Relaxed crystal structures

SrSnO3 (P63/mmc), relaxed in r2SCAN:
{"group": "P6_3/mmc", "cell": {"a": 3.762, "c": 12.608}, "sites": [["Sr", "2a", 0, 0, 0], ["Sn", "2c", "1/3", "2/3", 0.25], ["O", "2b", 0, 0, 0.25], ["O", "4f", "1/3", "2/3", 0.097]]}

SrSnO3 (P63/mmc), no spin, relaxed in r2SCAN:
{"group": "P6_3/mmc", "cell": {"a": 3.762, "c": 12.608}, "sites": [["Sr", "2a", 0, 0, 0], ["Sn", "2c", "1/3", "2/3", 0.25], ["O", "2b", 0, 0, 0.25], ["O", "4f", "1/3", "2/3", 0.097]]}
